Relaxed structures from a DFT study of these cases:
- a single Au adatom on bare TiN(100)
- a 2-atom Au cluster on bare TiN(100)
- a 3-atom Au cluster on bare TiN(100)
- a 4-atom Au cluster on bare TiN(100)
- a 5-atom Au cluster on bare TiN(100)
- a 6-atom Au cluster on bare TiN(100)

They can include metastable forms and reference structures, such as a clean host or a free molecule. Learned potentials proposed many of the starting structures, and made any amorphous part.

A slab (Au5N52Ti52), relaxed in r2SCAN+rVV10 with the first 52 atoms held:
109
Lattice="10.77 0 0 0 10.77 0 0 0 24.9" pbc="T T F"
N 0 0 2
Ti 2.071 0.414 2
N 4.142 0.828 2
Ti 6.214 1.243 2
N 8.285 1.657 2
Ti 10.356 2.071 2
N 1.657 2.485 2
Ti 3.728 2.9 2
N 5.799 3.314 2
Ti 7.87 3.728 2
N 9.942 4.142 2
Ti 1.243 4.556 2
N 3.314 4.971 2
Ti 5.385 5.385 2
N 7.456 5.799 2
Ti 9.527 6.214 2
N 0.828 6.628 2
Ti 2.9 7.042 2
N 4.971 7.456 2
Ti 7.042 7.87 2
N 9.113 8.285 2
Ti 0.414 8.699 2
N 2.485 9.113 2
Ti 4.556 9.527 2
N 6.628 9.942 2
Ti 8.699 10.356 2
Ti 0 0 4.112
N 2.071 0.414 4.112
Ti 4.142 0.828 4.112
N 6.214 1.243 4.112
Ti 8.285 1.657 4.112
N 10.356 2.071 4.112
Ti 1.657 2.485 4.112
N 3.728 2.9 4.112
Ti 5.799 3.314 4.112
N 7.87 3.728 4.112
Ti 9.942 4.142 4.112
N 1.243 4.556 4.112
Ti 3.314 4.971 4.112
N 5.385 5.385 4.112
Ti 7.456 5.799 4.112
N 9.527 6.214 4.112
Ti 0.828 6.628 4.112
N 2.9 7.042 4.112
Ti 4.971 7.456 4.112
N 7.042 7.87 4.112
Ti 9.113 8.285 4.112
N 0.414 8.699 4.112
Ti 2.485 9.113 4.112
N 4.556 9.527 4.112
Ti 6.628 9.942 4.112
N 8.699 10.356 4.112
Ti 2.066 0.408 6.221
N 4.143 0.828 6.239
Ti 6.229 1.243 6.224
Ti 10.335 2.091 6.234
N 1.652 2.487 6.244
Ti 3.723 2.912 6.227
N 5.799 3.32 6.245
Ti 7.887 3.717 6.229
Ti 1.224 4.572 6.228
Ti 5.381 5.405 6.231
Ti 9.539 6.19 6.227
Ti 2.904 7.039 6.216
Ti 7.035 7.875 6.23
N 9.114 8.281 6.245
Ti 0.421 8.671 6.238
N 2.487 9.111 6.245
Ti 4.565 9.512 6.233
Ti 8.698 10.373 6.226
N 0 10.768 6.246
N 8.284 1.658 6.267
N 9.939 4.14 6.28
N 3.311 4.973 6.259
N 7.458 5.799 6.251
N 0.83 6.624 6.28
N 4.975 7.46 6.256
N 6.631 9.944 6.254
Ti 4.135 0.833 8.231
Ti 1.659 2.484 8.239
Ti 5.788 3.312 8.241
N 2.919 7.066 8.245
Ti 9.122 8.28 8.24
Ti 0.001 10.762 8.241
N 6.181 1.249 8.318
N 10.372 2.05 8.338
N 7.837 3.737 8.316
N 1.261 4.523 8.284
Ti 3.316 4.984 8.291
Ti 7.449 5.8 8.253
N 9.51 6.225 8.332
Ti 2.49 9.108 8.252
Ti 6.633 9.951 8.274
N 8.716 10.336 8.333
N 2.071 0.413 8.379
Ti 8.281 1.656 8.395
N 3.724 2.902 8.39
Ti 9.934 4.144 8.44
N 5.388 5.378 8.359
Ti 0.825 6.61 8.409
Ti 4.992 7.468 8.382
N 7.06 7.879 8.366
N 0.417 8.695 8.39
N 4.555 9.552 8.352
Au 2.409 6.553 10.781
Au 7.787 1.123 10.923
Au 9.186 3.374 10.925
Au 0.178 5.26 10.87
Au 4.882 7.515 10.971

A slab (Au5N52Ti52), relaxed in r2SCAN+rVV10 with the first 52 atoms held:
109
Lattice="10.77 0 0 0 10.77 0 0 0 24.9" pbc="T T F"
N 0 0 2
Ti 2.071 0.414 2
N 4.142 0.828 2
Ti 6.214 1.243 2
N 8.285 1.657 2
Ti 10.356 2.071 2
N 1.657 2.485 2
Ti 3.728 2.9 2
N 5.799 3.314 2
Ti 7.87 3.728 2
N 9.942 4.142 2
Ti 1.243 4.556 2
N 3.314 4.971 2
Ti 5.385 5.385 2
N 7.456 5.799 2
Ti 9.527 6.214 2
N 0.828 6.628 2
Ti 2.9 7.042 2
N 4.971 7.456 2
Ti 7.042 7.87 2
N 9.113 8.285 2
Ti 0.414 8.699 2
N 2.485 9.113 2
Ti 4.556 9.527 2
N 6.628 9.942 2
Ti 8.699 10.356 2
Ti 0 0 4.112
N 2.071 0.414 4.112
Ti 4.142 0.828 4.112
N 6.214 1.243 4.112
Ti 8.285 1.657 4.112
N 10.356 2.071 4.112
Ti 1.657 2.485 4.112
N 3.728 2.9 4.112
Ti 5.799 3.314 4.112
N 7.87 3.728 4.112
Ti 9.942 4.142 4.112
N 1.243 4.556 4.112
Ti 3.314 4.971 4.112
N 5.385 5.385 4.112
Ti 7.456 5.799 4.112
N 9.527 6.214 4.112
Ti 0.828 6.628 4.112
N 2.9 7.042 4.112
Ti 4.971 7.456 4.112
N 7.042 7.87 4.112
Ti 9.113 8.285 4.112
N 0.414 8.699 4.112
Ti 2.485 9.113 4.112
N 4.556 9.527 4.112
Ti 6.628 9.942 4.112
N 8.699 10.356 4.112
Ti 2.054 0.43 6.226
N 4.138 0.828 6.243
Ti 6.212 1.243 6.224
N 8.289 1.657 6.242
Ti 10.377 2.06 6.228
Ti 3.709 2.893 6.227
N 5.796 3.311 6.238
Ti 7.878 3.73 6.222
N 9.944 4.141 6.245
Ti 1.244 4.535 6.225
N 3.313 4.967 6.245
Ti 5.386 5.386 6.234
Ti 9.523 6.226 6.235
N 0.828 6.625 6.242
Ti 2.898 7.036 6.225
Ti 7.048 7.869 6.225
Ti 0.409 8.714 6.221
N 2.482 9.115 6.242
Ti 4.553 9.525 6.23
N 6.629 9.942 6.246
Ti 8.711 10.349 6.228
N 0 0.002 6.258
N 1.656 2.484 6.255
N 7.457 5.8 6.255
N 4.97 7.455 6.255
N 9.114 8.287 6.266
Ti 4.133 0.83 8.245
Ti 8.292 1.668 8.239
Ti 5.794 3.299 8.235
Ti 9.955 4.145 8.245
Ti 3.312 4.957 8.247
Ti 0.838 6.621 8.238
Ti 2.47 9.119 8.241
Ti 6.62 9.991 8.244
N 2.091 0.401 8.325
N 10.339 2.083 8.336
Ti 7.461 5.737 8.263
Ti 4.916 7.45 8.261
N 7.011 7.884 8.346
Ti 9.19 8.313 8.314
N 0.429 8.69 8.346
N 8.685 10.373 8.326
Ti 10.761 0.002 8.355
N 6.211 1.246 8.395
Ti 1.653 2.477 8.371
N 3.744 2.901 8.355
N 7.872 3.731 8.395
N 1.237 4.566 8.36
N 5.379 5.372 8.373
N 9.538 6.209 8.372
N 2.897 7.036 8.398
N 4.55 9.529 8.381
Au 7.232 7.712 10.397
Au 0.282 0.306 10.984
Au 1.779 2.456 10.981
Au 9.438 9.12 11.27
Au 7.868 7.571 12.826

A slab (Au5N52Ti52), relaxed in r2SCAN+rVV10 with the first 52 atoms held:
109
Lattice="10.77 0 0 0 10.77 0 0 0 24.9" pbc="T T F"
N 0 0 2
Ti 2.071 0.414 2
N 4.142 0.828 2
Ti 6.214 1.243 2
N 8.285 1.657 2
Ti 10.356 2.071 2
N 1.657 2.485 2
Ti 3.728 2.9 2
N 5.799 3.314 2
Ti 7.87 3.728 2
N 9.942 4.142 2
Ti 1.243 4.556 2
N 3.314 4.971 2
Ti 5.385 5.385 2
N 7.456 5.799 2
Ti 9.527 6.214 2
N 0.828 6.628 2
Ti 2.9 7.042 2
N 4.971 7.456 2
Ti 7.042 7.87 2
N 9.113 8.285 2
Ti 0.414 8.699 2
N 2.485 9.113 2
Ti 4.556 9.527 2
N 6.628 9.942 2
Ti 8.699 10.356 2
Ti 0 0 4.112
N 2.071 0.414 4.112
Ti 4.142 0.828 4.112
N 6.214 1.243 4.112
Ti 8.285 1.657 4.112
N 10.356 2.071 4.112
Ti 1.657 2.485 4.112
N 3.728 2.9 4.112
Ti 5.799 3.314 4.112
N 7.87 3.728 4.112
Ti 9.942 4.142 4.112
N 1.243 4.556 4.112
Ti 3.314 4.971 4.112
N 5.385 5.385 4.112
Ti 7.456 5.799 4.112
N 9.527 6.214 4.112
Ti 0.828 6.628 4.112
N 2.9 7.042 4.112
Ti 4.971 7.456 4.112
N 7.042 7.87 4.112
Ti 9.113 8.285 4.112
N 0.414 8.699 4.112
Ti 2.485 9.113 4.112
N 4.556 9.527 4.112
Ti 6.628 9.942 4.112
N 8.699 10.356 4.112
N 10.767 0.001 6.246
Ti 2.068 0.423 6.223
N 4.143 0.832 6.245
Ti 6.229 1.232 6.227
Ti 10.338 2.068 6.239
N 1.654 2.488 6.248
Ti 3.729 2.927 6.225
Ti 7.868 3.706 6.234
N 9.944 4.139 6.248
Ti 1.264 4.56 6.232
Ti 5.362 5.398 6.226
N 7.455 5.795 6.245
Ti 9.532 6.205 6.225
N 0.832 6.627 6.248
Ti 2.919 7.022 6.228
Ti 7.026 7.878 6.22
N 9.111 8.284 6.243
Ti 0.415 8.698 6.229
N 2.486 9.112 6.244
Ti 4.567 9.511 6.221
Ti 8.683 10.37 6.228
N 8.282 1.654 6.263
N 5.799 3.315 6.253
N 3.316 4.973 6.268
N 4.971 7.457 6.273
N 6.626 9.94 6.252
Ti 10.768 0 8.248
Ti 4.143 0.828 8.234
Ti 1.663 2.487 8.249
Ti 9.935 4.137 8.248
Ti 7.459 5.798 8.236
Ti 9.112 8.28 8.237
Ti 2.485 9.12 8.237
N 6.185 1.246 8.322
Ti 5.8 3.316 8.258
N 5.416 5.384 8.319
Ti 0.83 6.63 8.251
N 2.885 7.069 8.322
N 7.064 7.854 8.313
N 4.532 9.54 8.314
Ti 6.614 9.924 8.344
N 8.714 10.332 8.321
N 2.069 0.418 8.385
Ti 8.268 1.638 8.389
N 10.364 2.071 8.374
N 3.728 2.896 8.37
N 7.866 3.733 8.373
N 1.237 4.555 8.373
Ti 3.314 4.97 8.445
N 9.53 6.208 8.386
Ti 4.98 7.467 8.395
N 0.414 8.698 8.387
Au 3.692 5.503 10.929
Au 6.607 9.906 10.949
Au 8.058 1.346 10.986
Au 5.194 7.76 11.099
Au 4.416 6.505 13.288

A slab (Au5N52Ti52), relaxed in RPBE with the first 52 atoms held:
109
Lattice="10.77 0 0 0 10.77 0 0 0 24.9" pbc="T T F"
N 0 0 2
Ti 2.071 0.414 2
N 4.142 0.828 2
Ti 6.214 1.243 2
N 8.285 1.657 2
Ti 10.356 2.071 2
N 1.657 2.485 2
Ti 3.728 2.9 2
N 5.799 3.314 2
Ti 7.87 3.728 2
N 9.942 4.142 2
Ti 1.243 4.556 2
N 3.314 4.971 2
Ti 5.385 5.385 2
N 7.456 5.799 2
Ti 9.527 6.214 2
N 0.828 6.628 2
Ti 2.9 7.042 2
N 4.971 7.456 2
Ti 7.042 7.87 2
N 9.113 8.285 2
Ti 0.414 8.699 2
N 2.485 9.113 2
Ti 4.556 9.527 2
N 6.628 9.942 2
Ti 8.699 10.356 2
Ti 0 0 4.112
N 2.071 0.414 4.112
Ti 4.142 0.828 4.112
N 6.214 1.243 4.112
Ti 8.285 1.657 4.112
N 10.356 2.071 4.112
Ti 1.657 2.485 4.112
N 3.728 2.9 4.112
Ti 5.799 3.314 4.112
N 7.87 3.728 4.112
Ti 9.942 4.142 4.112
N 1.243 4.556 4.112
Ti 3.314 4.971 4.112
N 5.385 5.385 4.112
Ti 7.456 5.799 4.112
N 9.527 6.214 4.112
Ti 0.828 6.628 4.112
N 2.9 7.042 4.112
Ti 4.971 7.456 4.112
N 7.042 7.87 4.112
Ti 9.113 8.285 4.112
N 0.414 8.699 4.112
Ti 2.485 9.113 4.112
N 4.556 9.527 4.112
Ti 6.628 9.942 4.112
N 8.699 10.356 4.112
N 10.767 0.005 6.291
Ti 2.065 0.442 6.277
N 4.143 0.831 6.285
Ti 6.227 1.228 6.275
N 8.286 1.654 6.309
Ti 10.356 2.071 6.298
N 1.655 2.488 6.309
Ti 3.714 2.914 6.274
N 5.799 3.312 6.285
Ti 7.876 3.701 6.277
N 9.944 4.137 6.29
Ti 1.258 4.538 6.281
N 3.315 4.973 6.301
Ti 5.374 5.396 6.271
N 7.456 5.794 6.281
Ti 9.529 6.204 6.271
N 0.831 6.626 6.282
Ti 2.913 7.029 6.27
N 4.971 7.456 6.298
Ti 7.028 7.883 6.27
N 9.111 8.286 6.282
Ti 0.413 8.708 6.271
N 2.486 9.118 6.281
Ti 4.568 9.517 6.271
N 6.626 9.94 6.301
Ti 8.684 10.374 6.281
Ti 0.005 0.011 8.326
Ti 4.138 0.829 8.31
Ti 5.804 3.315 8.31
Ti 9.937 4.132 8.326
Ti 7.459 5.797 8.3
Ti 0.825 6.631 8.303
Ti 9.117 8.282 8.303
Ti 2.483 9.116 8.3
N 6.191 1.243 8.412
N 3.751 2.9 8.411
N 1.23 4.58 8.409
Ti 3.327 4.988 8.443
N 5.407 5.378 8.404
N 2.882 7.059 8.402
Ti 4.97 7.455 8.437
N 7.059 7.854 8.401
N 4.535 9.534 8.404
Ti 6.613 9.923 8.443
N 8.711 10.332 8.408
N 2.074 0.411 8.462
Ti 8.26 1.633 8.488
N 10.356 2.071 8.455
Ti 1.681 2.508 8.488
N 7.867 3.731 8.462
N 9.528 6.212 8.472
N 0.413 8.7 8.472
Au 8.028 1.186 11.154
Au 1.935 2.946 11.154
Au 3.472 5.233 11.174
Au 4.972 7.457 11.185
Au 6.482 9.675 11.174

A slab (Au5N52Ti52), relaxed in PBEsol with the first 52 atoms held:
109
Lattice="10.77 0 0 0 10.77 0 0 0 24.9" pbc="T T F"
N 0 0 2
Ti 2.071 0.414 2
N 4.142 0.828 2
Ti 6.214 1.243 2
N 8.285 1.657 2
Ti 10.356 2.071 2
N 1.657 2.485 2
Ti 3.728 2.9 2
N 5.799 3.314 2
Ti 7.87 3.728 2
N 9.942 4.142 2
Ti 1.243 4.556 2
N 3.314 4.971 2
Ti 5.385 5.385 2
N 7.456 5.799 2
Ti 9.527 6.214 2
N 0.828 6.628 2
Ti 2.9 7.042 2
N 4.971 7.456 2
Ti 7.042 7.87 2
N 9.113 8.285 2
Ti 0.414 8.699 2
N 2.485 9.113 2
Ti 4.556 9.527 2
N 6.628 9.942 2
Ti 8.699 10.356 2
Ti 0 0 4.112
N 2.071 0.414 4.112
Ti 4.142 0.828 4.112
N 6.214 1.243 4.112
Ti 8.285 1.657 4.112
N 10.356 2.071 4.112
Ti 1.657 2.485 4.112
N 3.728 2.9 4.112
Ti 5.799 3.314 4.112
N 7.87 3.728 4.112
Ti 9.942 4.142 4.112
N 1.243 4.556 4.112
Ti 3.314 4.971 4.112
N 5.385 5.385 4.112
Ti 7.456 5.799 4.112
N 9.527 6.214 4.112
Ti 0.828 6.628 4.112
N 2.9 7.042 4.112
Ti 4.971 7.456 4.112
N 7.042 7.87 4.112
Ti 9.113 8.285 4.112
N 0.414 8.699 4.112
Ti 2.485 9.113 4.112
N 4.556 9.527 4.112
Ti 6.628 9.942 4.112
N 8.699 10.356 4.112
N 10.767 0.005 6.232
Ti 2.065 0.439 6.21
N 4.142 0.83 6.227
Ti 6.226 1.228 6.206
N 8.286 1.653 6.246
Ti 10.356 2.071 6.225
N 1.656 2.489 6.245
Ti 3.715 2.914 6.205
N 5.8 3.313 6.226
Ti 7.877 3.703 6.21
N 9.944 4.138 6.231
Ti 1.257 4.541 6.209
N 3.316 4.973 6.239
Ti 5.373 5.397 6.204
N 7.456 5.795 6.223
Ti 9.529 6.204 6.204
N 0.831 6.627 6.223
Ti 2.915 7.031 6.204
N 4.971 7.456 6.238
Ti 7.026 7.882 6.204
N 9.111 8.285 6.223
Ti 0.413 8.708 6.205
N 2.486 9.118 6.223
Ti 4.568 9.516 6.205
N 6.626 9.939 6.239
Ti 8.684 10.372 6.208
Ti 0.002 0.012 8.221
Ti 4.139 0.83 8.208
Ti 5.802 3.315 8.207
Ti 9.939 4.131 8.22
Ti 7.458 5.797 8.199
Ti 0.827 6.63 8.2
Ti 9.114 8.283 8.2
Ti 2.485 9.116 8.199
N 2.073 0.412 8.345
N 6.186 1.246 8.297
Ti 8.265 1.637 8.339
N 10.356 2.072 8.34
Ti 1.676 2.506 8.34
N 3.757 2.898 8.293
N 7.868 3.73 8.345
N 1.225 4.586 8.288
Ti 3.324 4.984 8.318
N 5.41 5.376 8.292
N 9.528 6.212 8.35
N 2.879 7.062 8.29
Ti 4.971 7.456 8.318
N 7.063 7.851 8.289
N 0.413 8.701 8.35
N 4.532 9.538 8.293
Ti 6.616 9.927 8.318
N 8.717 10.325 8.284
Au 8.015 1.002 10.886
Au 1.995 3.087 10.889
Au 3.504 5.284 10.932
Au 6.455 9.611 10.932
Au 4.974 7.451 10.954

A slab (Au5N52Ti52), relaxed in RPBE with the first 52 atoms held:
109
Lattice="10.77 0 0 0 10.77 0 0 0 24.9" pbc="T T F"
N 0 0 2
Ti 2.071 0.414 2
N 4.142 0.828 2
Ti 6.214 1.243 2
N 8.285 1.657 2
Ti 10.356 2.071 2
N 1.657 2.485 2
Ti 3.728 2.9 2
N 5.799 3.314 2
Ti 7.87 3.728 2
N 9.942 4.142 2
Ti 1.243 4.556 2
N 3.314 4.971 2
Ti 5.385 5.385 2
N 7.456 5.799 2
Ti 9.527 6.214 2
N 0.828 6.628 2
Ti 2.9 7.042 2
N 4.971 7.456 2
Ti 7.042 7.87 2
N 9.113 8.285 2
Ti 0.414 8.699 2
N 2.485 9.113 2
Ti 4.556 9.527 2
N 6.628 9.942 2
Ti 8.699 10.356 2
Ti 0 0 4.112
N 2.071 0.414 4.112
Ti 4.142 0.828 4.112
N 6.214 1.243 4.112
Ti 8.285 1.657 4.112
N 10.356 2.071 4.112
Ti 1.657 2.485 4.112
N 3.728 2.9 4.112
Ti 5.799 3.314 4.112
N 7.87 3.728 4.112
Ti 9.942 4.142 4.112
N 1.243 4.556 4.112
Ti 3.314 4.971 4.112
N 5.385 5.385 4.112
Ti 7.456 5.799 4.112
N 9.527 6.214 4.112
Ti 0.828 6.628 4.112
N 2.9 7.042 4.112
Ti 4.971 7.456 4.112
N 7.042 7.87 4.112
Ti 9.113 8.285 4.112
N 0.414 8.699 4.112
Ti 2.485 9.113 4.112
N 4.556 9.527 4.112
Ti 6.628 9.942 4.112
N 8.699 10.356 4.112
N 10.766 0.001 6.284
Ti 2.069 0.422 6.269
N 4.144 0.832 6.281
Ti 6.23 1.231 6.276
N 8.283 1.654 6.305
Ti 10.338 2.068 6.286
N 1.655 2.488 6.286
Ti 3.729 2.926 6.271
N 5.799 3.315 6.29
Ti 7.867 3.706 6.281
N 9.944 4.139 6.285
Ti 1.264 4.559 6.278
N 3.315 4.973 6.311
Ti 5.363 5.398 6.273
N 7.453 5.795 6.282
Ti 9.531 6.205 6.271
N 0.833 6.627 6.286
Ti 2.918 7.023 6.275
N 4.971 7.456 6.314
Ti 7.025 7.879 6.268
N 9.11 8.284 6.28
Ti 0.415 8.698 6.275
N 2.487 9.111 6.281
Ti 4.569 9.512 6.269
N 6.626 9.94 6.296
Ti 8.682 10.37 6.276
Ti 0.002 0.002 8.314
Ti 4.141 0.828 8.299
Ti 1.664 2.489 8.317
Ti 5.799 3.316 8.324
Ti 9.934 4.136 8.313
Ti 7.461 5.798 8.301
Ti 0.828 6.628 8.319
Ti 9.115 8.279 8.302
Ti 2.482 9.119 8.303
N 6.189 1.246 8.413
N 5.409 5.384 8.414
N 2.887 7.065 8.409
N 7.061 7.855 8.403
N 4.534 9.538 8.403
Ti 6.615 9.924 8.433
N 8.713 10.334 8.408
N 2.07 0.418 8.471
Ti 8.269 1.637 8.477
N 10.366 2.071 8.458
N 3.729 2.896 8.457
N 7.866 3.733 8.458
N 1.236 4.555 8.456
Ti 3.317 4.976 8.53
N 9.529 6.208 8.472
Ti 4.98 7.469 8.47
N 0.414 8.697 8.473
Au 3.587 5.446 11.12
Au 6.61 9.899 11.136
Au 8.121 1.372 11.177
Au 5.139 7.738 11.315
Au 4.254 6.491 13.55

A slab (Au5N52Ti52), relaxed in PBEsol with the first 52 atoms held:
109
Lattice="10.77 0 0 0 10.77 0 0 0 24.9" pbc="T T F"
N 0 0 2
Ti 2.071 0.414 2
N 4.142 0.828 2
Ti 6.214 1.243 2
N 8.285 1.657 2
Ti 10.356 2.071 2
N 1.657 2.485 2
Ti 3.728 2.9 2
N 5.799 3.314 2
Ti 7.87 3.728 2
N 9.942 4.142 2
Ti 1.243 4.556 2
N 3.314 4.971 2
Ti 5.385 5.385 2
N 7.456 5.799 2
Ti 9.527 6.214 2
N 0.828 6.628 2
Ti 2.9 7.042 2
N 4.971 7.456 2
Ti 7.042 7.87 2
N 9.113 8.285 2
Ti 0.414 8.699 2
N 2.485 9.113 2
Ti 4.556 9.527 2
N 6.628 9.942 2
Ti 8.699 10.356 2
Ti 0 0 4.112
N 2.071 0.414 4.112
Ti 4.142 0.828 4.112
N 6.214 1.243 4.112
Ti 8.285 1.657 4.112
N 10.356 2.071 4.112
Ti 1.657 2.485 4.112
N 3.728 2.9 4.112
Ti 5.799 3.314 4.112
N 7.87 3.728 4.112
Ti 9.942 4.142 4.112
N 1.243 4.556 4.112
Ti 3.314 4.971 4.112
N 5.385 5.385 4.112
Ti 7.456 5.799 4.112
N 9.527 6.214 4.112
Ti 0.828 6.628 4.112
N 2.9 7.042 4.112
Ti 4.971 7.456 4.112
N 7.042 7.87 4.112
Ti 9.113 8.285 4.112
N 0.414 8.699 4.112
Ti 2.485 9.113 4.112
N 4.556 9.527 4.112
Ti 6.628 9.942 4.112
N 8.699 10.356 4.112
N 10.764 0.001 6.224
Ti 2.07 0.423 6.199
N 4.146 0.829 6.224
Ti 6.232 1.223 6.21
N 8.284 1.652 6.24
Ti 10.339 2.067 6.211
N 1.656 2.487 6.224
Ti 3.734 2.913 6.202
N 5.803 3.31 6.227
Ti 7.875 3.704 6.206
N 9.944 4.14 6.224
Ti 1.254 4.559 6.208
Ti 5.371 5.395 6.207
N 7.456 5.796 6.219
Ti 9.53 6.208 6.201
N 0.829 6.629 6.222
Ti 2.912 7.032 6.21
Ti 7.024 7.883 6.205
N 9.107 8.286 6.224
Ti 0.408 8.702 6.204
N 2.485 9.115 6.22
Ti 4.571 9.515 6.207
N 6.625 9.938 6.248
Ti 8.675 10.368 6.212
N 3.316 4.973 6.255
N 4.968 7.454 6.27
Ti 0 0.006 8.207
Ti 4.143 0.833 8.201
Ti 1.662 2.489 8.206
Ti 5.812 3.316 8.209
Ti 9.942 4.137 8.209
Ti 7.461 5.795 8.193
Ti 0.823 6.636 8.204
Ti 9.11 8.284 8.203
Ti 2.477 9.12 8.196
N 2.068 0.421 8.346
N 6.19 1.252 8.303
Ti 8.278 1.643 8.334
N 10.379 2.073 8.321
N 7.868 3.739 8.321
Ti 3.311 4.959 8.317
N 5.44 5.359 8.279
N 9.528 6.209 8.348
N 2.848 7.087 8.272
Ti 4.97 7.452 8.35
N 7.055 7.848 8.309
N 0.408 8.7 8.348
N 4.527 9.534 8.307
Ti 6.602 9.907 8.347
N 8.721 10.336 8.298
N 3.73 2.902 8.352
N 1.243 4.558 8.356
Au 3.994 6.112 10.628
Au 8.488 1.82 10.922
Au 6.993 10.453 10.877
Au 5.509 8.383 11.091
Au 4.41 7.025 13.038

A slab (Au6N52Ti52), relaxed in r2SCAN+rVV10 with the first 52 atoms held:
110
Lattice="10.77 0 0 0 10.77 0 0 0 24.9" pbc="T T F"
N 0 0 2
Ti 2.071 0.414 2
N 4.142 0.828 2
Ti 6.214 1.243 2
N 8.285 1.657 2
Ti 10.356 2.071 2
N 1.657 2.485 2
Ti 3.728 2.9 2
N 5.799 3.314 2
Ti 7.87 3.728 2
N 9.942 4.142 2
Ti 1.243 4.556 2
N 3.314 4.971 2
Ti 5.385 5.385 2
N 7.456 5.799 2
Ti 9.527 6.214 2
N 0.828 6.628 2
Ti 2.9 7.042 2
N 4.971 7.456 2
Ti 7.042 7.87 2
N 9.113 8.285 2
Ti 0.414 8.699 2
N 2.485 9.113 2
Ti 4.556 9.527 2
N 6.628 9.942 2
Ti 8.699 10.356 2
Ti 0 0 4.112
N 2.071 0.414 4.112
Ti 4.142 0.828 4.112
N 6.214 1.243 4.112
Ti 8.285 1.657 4.112
N 10.356 2.071 4.112
Ti 1.657 2.485 4.112
N 3.728 2.9 4.112
Ti 5.799 3.314 4.112
N 7.87 3.728 4.112
Ti 9.942 4.142 4.112
N 1.243 4.556 4.112
Ti 3.314 4.971 4.112
N 5.385 5.385 4.112
Ti 7.456 5.799 4.112
N 9.527 6.214 4.112
Ti 0.828 6.628 4.112
N 2.9 7.042 4.112
Ti 4.971 7.456 4.112
N 7.042 7.87 4.112
Ti 9.113 8.285 4.112
N 0.414 8.699 4.112
Ti 2.485 9.113 4.112
N 4.556 9.527 4.112
Ti 6.628 9.942 4.112
N 8.699 10.356 4.112
N 10.768 0.001 6.247
Ti 2.081 0.429 6.225
Ti 6.203 1.239 6.238
Ti 10.354 2.07 6.227
Ti 3.736 2.899 6.232
Ti 7.868 3.71 6.22
N 9.945 4.141 6.245
Ti 1.261 4.55 6.236
Ti 5.377 5.371 6.224
N 7.456 5.799 6.242
Ti 9.532 6.214 6.229
N 0.831 6.626 6.246
Ti 2.903 7.027 6.231
N 4.97 7.457 6.246
Ti 7.038 7.888 6.233
Ti 0.408 8.698 6.232
N 2.486 9.113 6.244
Ti 4.562 9.546 6.228
Ti 8.681 10.366 6.233
N 4.14 0.831 6.273
N 8.282 1.656 6.27
N 1.66 2.486 6.274
N 5.802 3.312 6.257
N 3.317 4.97 6.258
N 9.109 8.287 6.25
N 6.623 9.943 6.26
Ti 0 -0.001 8.247
Ti 9.942 4.141 8.246
Ti 7.457 5.796 8.238
Ti 0.832 6.625 8.249
Ti 4.972 7.454 8.247
Ti 2.484 9.115 8.241
N 2.05 0.386 8.324
N 6.198 1.242 8.286
Ti 8.296 1.662 8.345
Ti 1.642 2.489 8.327
N 3.757 2.918 8.267
Ti 5.821 3.311 8.338
N 7.889 3.75 8.322
N 5.404 5.406 8.326
Ti 9.104 8.287 8.257
N 4.539 9.504 8.328
N 8.718 10.357 8.327
Ti 4.118 0.835 8.395
N 10.358 2.073 8.39
N 1.229 4.557 8.355
Ti 3.325 4.971 8.357
N 9.529 6.213 8.389
N 2.895 7.054 8.369
N 7.042 7.847 8.354
N 0.41 8.699 8.39
Ti 6.618 9.947 8.355
Au 3.05 2.2 10.809
Au 4.786 0.263 10.999
Au 7.385 1.565 10.951
Au 5.629 3.485 11.028
Au 3.313 4.875 11.007
Au 7.102 9.659 10.97
